Relaxed structures from a DFT study of an O vacancy in a stack of monoclinic ZrO2(010) between TiN(001) electrodes

They can include metastable forms and reference structures, such as a clean host or a free molecule. Learned potentials proposed many of the starting structures, and made any amorphous part.

A periodic cell (N60O111Ti60Zr56, net moment 0.6 μB), relaxed in r2SCAN:
287
Lattice="10.6607 0 0 3.6445 10.1684 0 0.1102 0.0105 29.9772" pbc="T T T"
Ti 9.613 1.46 0.024
Ti 5.578 2.359 0.036
Ti 1.384 3.202 -0.001
N 12.353 5.226 0.046
Ti 10.268 5.694 0.035
N 8.223 6.081 0.007
Ti 4.474 8.947 0.047
Ti 3.168 0.58 0.081
N 7.597 1.876 0.074
Ti 7.904 3.979 0.105
N 5.869 4.396 0.05
Ti 3.794 4.83 0.054
Ti 6.184 6.482 0.059
Ti 12.646 7.249 0.086
N 10.616 7.766 0.071
Ti 8.548 8.13 0.088
N 6.477 8.626 0.068
Ti 10.88 9.931 0.105
Ti 5.219 0.157 2.115
N 3.143 0.584 2.104
Ti 1.071 0.991 2.068
N 9.668 1.423 2.101
N 5.527 2.28 2.117
Ti 3.449 2.717 2.108
N 1.392 3.111 2.083
Ti 9.996 3.525 2.061
N 7.926 3.968 2.115
N 3.773 4.815 2.115
Ti 12.358 5.227 2.136
N 10.295 5.652 2.12
N 6.162 6.505 2.122
Ti 4.094 6.923 2.138
N 12.685 7.347 2.13
Ti 10.624 7.762 2.149
N 8.548 8.203 2.139
Ti 6.471 8.628 2.141
N 4.405 9.044 2.102
Ti 12.991 9.481 2.066
Ti 7.607 1.853 2.16
Ti 5.843 4.386 2.153
Ti 8.23 6.092 2.163
N 10.93 9.895 2.152
N 5.214 0.155 4.222
Ti 3.136 0.582 4.197
N 1.076 1.001 4.2
Ti 9.675 1.42 4.224
N 7.6 1.846 4.247
Ti 5.527 2.275 4.23
N 3.459 2.695 4.205
Ti 1.379 3.116 4.226
N 9.985 3.537 4.233
Ti 7.931 3.954 4.237
N 5.848 4.386 4.245
Ti 3.773 4.809 4.209
N 12.367 5.233 4.245
Ti 10.303 5.644 4.24
N 8.233 6.079 4.241
Ti 6.163 6.503 4.231
N 4.094 6.932 4.22
Ti 12.678 7.362 4.229
Ti 8.554 8.204 4.237
N 6.477 8.627 4.232
Ti 4.391 9.067 4.218
N 13 9.474 4.235
Ti 10.95 9.891 4.248
N 10.614 7.775 4.258
Ti 5.207 0.162 6.311
N 3.143 0.575 6.323
Ti 1.076 1.017 6.322
Ti 7.592 1.825 6.335
Ti 3.465 2.684 6.298
N 1.394 3.118 6.333
N 7.918 3.952 6.335
N 3.779 4.815 6.305
N 10.3 5.655 6.344
Ti 8.236 6.074 6.319
N 6.164 6.512 6.325
Ti 4.086 6.937 6.298
N 12.687 7.359 6.342
N 8.541 8.2 6.341
Ti 6.48 8.624 6.326
N 4.411 9.061 6.328
N 10.928 9.892 6.346
N 9.668 1.423 6.352
N 5.53 2.267 6.358
Ti 9.982 3.54 6.411
Ti 5.851 4.391 6.357
Ti 12.379 5.239 6.379
Ti 10.612 7.773 6.387
Ti 13.008 9.476 6.399
N 5.207 0.147 8.408
Ti 3.164 0.609 8.437
N 1.075 1.032 8.429
Ti 9.664 1.426 8.414
Ti 5.481 2.218 8.436
N 3.467 2.688 8.399
Ti 1.483 3.061 8.387
Ti 7.86 3.948 8.396
Ti 3.818 4.821 8.355
Ti 10.253 5.644 8.402
N 8.236 6.062 8.395
Ti 6.161 6.535 8.39
N 4.109 6.955 8.376
Ti 12.779 7.379 8.399
Ti 8.476 8.217 8.391
Ti 4.48 9.041 8.384
Ti 10.856 9.938 8.386
N 7.572 1.81 8.498
N 5.827 4.394 8.485
N 12.406 5.253 8.492
N 10.6 7.769 8.514
N 6.481 8.621 8.525
N 9.975 3.537 8.581
N 13.034 9.483 8.575
O 3.067 0.469 10.41
O 6.187 6.517 10.435
O 1.391 3.24 10.482
O 7.809 3.74 10.515
O 4.503 9.128 10.483
O 11.031 9.761 10.467
O 5.568 2.399 10.639
O 10.494 5.605 10.625
O 12.627 7.427 10.632
O 8.444 8.183 10.583
O 9.482 1.465 10.682
Zr 5.835 4.548 10.701
Zr 2.052 5.305 10.685
Zr 10.369 7.746 10.674
Zr 9.817 3.616 10.764
Zr 13.236 9.472 10.813
Zr 6.447 8.488 10.997
Zr 7.204 1.505 11.261
Zr 1.801 1.463 11.513
O 10.787 3.094 12.642
O 0.55 0.382 12.742
O 5.44 4.722 12.708
O 2.522 5.246 12.707
O 6.809 9.8 12.74
O 12.302 9.944 12.706
O 6.033 0.498 12.764
O 5.385 7.587 12.774
O 10.593 7.616 12.775
O 8.291 5.197 12.851
O 2.816 2.367 12.98
O 7.96 2.463 12.989
Zr 4.414 1.188 13.744
Zr 9.712 1.443 13.673
Zr 4.176 6.136 13.703
Zr 9.432 6.348 13.925
Zr 6.942 4.114 14.041
Zr 1.487 3.842 14.081
Zr 10.851 9.308 14.062
Zr 5.495 9.121 14.176
O 4.978 2.886 14.705
O 3.787 7.94 14.73
O 9.059 8.146 14.732
O 10.838 5.345 15.024
O 10.339 2.812 15.084
O 8.661 0.371 15.222
O 2.828 5.269 15.231
O 5.468 5.381 15.212
O 3.351 0.296 15.262
O 0.686 0.246 15.376
O 5.998 0.331 15.372
O 8.116 5.406 15.372
O 2.256 2.841 15.607
O 11.801 8.022 15.552
O 7.502 2.947 15.673
O 6.487 8.011 15.657
Zr 4.032 3.879 16.259
Zr 13.573 9.082 16.251
Zr 9.263 3.884 16.397
Zr 8.261 9.112 16.359
Zr 11.971 6.281 16.693
Zr 2.007 1.145 16.801
Zr 7.342 1.192 16.797
Zr 6.607 6.276 16.775
O 3.837 2.201 17.447
O 2.981 7.339 17.383
O 8.32 7.364 17.44
O 9.083 2.236 17.559
O 10.516 4.916 17.718
O 5.169 4.871 17.776
O 2.506 4.867 17.884
O 4.23 9.918 17.855
O 12.235 9.95 17.897
O 6.895 9.958 17.93
O 9.568 9.954 17.873
O 7.839 4.884 17.954
O 1.104 2.257 18.216
O 10.999 7.332 18.235
O 6.448 2.27 18.268
O 5.645 7.307 18.291
Zr 3.893 6.237 18.892
Zr 9.26 6.266 18.921
Zr 10.052 1.127 18.972
Zr 4.73 1.183 18.983
Zr 11.873 3.986 19.349
Zr 6.526 4.007 19.387
Zr 5.647 9.049 19.387
Zr 10.976 9.074 19.389
O 4.763 2.937 20.048
O 10.114 2.898 20.049
O 3.883 7.976 20.058
O 9.236 7.987 20.089
O 2.614 5.396 20.424
O 10.623 5.369 20.419
O 0.806 0.276 20.486
O 3.468 0.273 20.494
O 6.128 0.29 20.522
O 8.784 0.27 20.506
O 5.28 5.389 20.492
O 7.961 5.394 20.454
O 2.129 2.898 20.802
O 7.402 2.907 20.872
O 6.591 8.012 20.896
O 11.858 7.999 20.898
Zr 9.172 3.938 21.495
Zr 3.841 3.996 21.515
Zr 13.644 9.006 21.53
Zr 8.33 9.041 21.575
Zr 2.09 1.152 21.984
Zr 11.863 6.231 21.975
Zr 6.57 6.267 21.999
Zr 7.362 1.228 22.088
O 3.799 2.299 22.646
O 9.098 2.261 22.694
O 2.846 7.352 22.715
O 8.265 7.363 22.82
O 10.477 4.796 22.924
O 4.21 9.928 22.98
O 9.507 10.068 23.016
O 2.463 4.822 23.084
O 5.136 4.845 23.056
O 7.771 4.848 23.096
O 1.026 2.269 23.308
O 5.464 7.358 23.319
O 6.863 10.111 23.364
O 10.87 7.277 23.466
O 12.126 10.092 23.47
O 6.43 2.343 23.56
Zr 10.146 1.184 24.146
Zr 9.264 5.965 24.119
Zr 3.831 6.214 24.15
Zr 4.708 1.423 24.259
Zr 10.596 9.02 24.537
Zr 12.048 3.805 24.622
Zr 5.514 8.964 24.582
Zr 6.38 4.214 24.697
O 2.762 2.62 25.475
O 10.238 2.644 25.515
O 10.641 5.01 25.546
O 4.012 7.793 25.496
O 5.631 0.078 25.614
O 0.847 0.297 25.589
O 5.179 5.543 25.616
O 2.387 5.654 25.599
O 9.633 7.399 25.65
O 5.191 2.878 25.651
O 7.944 5.234 25.674
O 6.899 8.286 25.803
O 11.958 8.676 25.967
Zr 11.506 6.644 26.536
Zr 7.828 6.989 26.911
Zr 3.784 2.985 27.314
Zr 4.313 6.749 27.3
Zr 10.167 3.631 27.404
Zr 1.302 0.831 27.597
Zr 5.421 0.172 27.726
O 3.339 0.833 27.723
O 9.901 1.329 27.844
O 1.488 2.995 27.833
Zr 12.888 9.445 27.775
O 10.368 5.648 27.927
O 12.928 7.29 27.93
O 4.385 9.008 27.923
O 5.545 2.212 28.028
O 3.862 4.862 27.954
O 6.199 6.579 27.985
O 8.706 8.336 28.046
O 11.018 10.059 28.027
N 10.081 3.556 29.823
N 1.205 0.968 29.864
N 3.564 2.737 29.918
N 4.208 6.923 29.931
N 13.079 9.465 29.919
N 5.313 0.174 29.968
